Relaxed crystal structures

MoIrB (P-62m), relaxed in PBE:
{"group": "P-62m", "cell": {"a": 5.883, "c": 3.64}, "sites": [["Mo", "3f", 0.4106, 0, 0], ["B", "1a", 0, 0, 0], ["B", "2d", "1/3", "2/3", 0.5], ["Ir", "3g", 0.7389, 0, 0.5]]}

TiIrBe (P-62m), relaxed in PBE:
{"group": "P-62m", "cell": {"a": 6.556, "c": 3.055}, "sites": [["Ti", "3f", 0.4079, 0, 0], ["Be", "1a", 0, 0, 0], ["Be", "2d", "1/3", "2/3", 0.5], ["Ir", "3g", 0.7407, 0, 0.5]]}
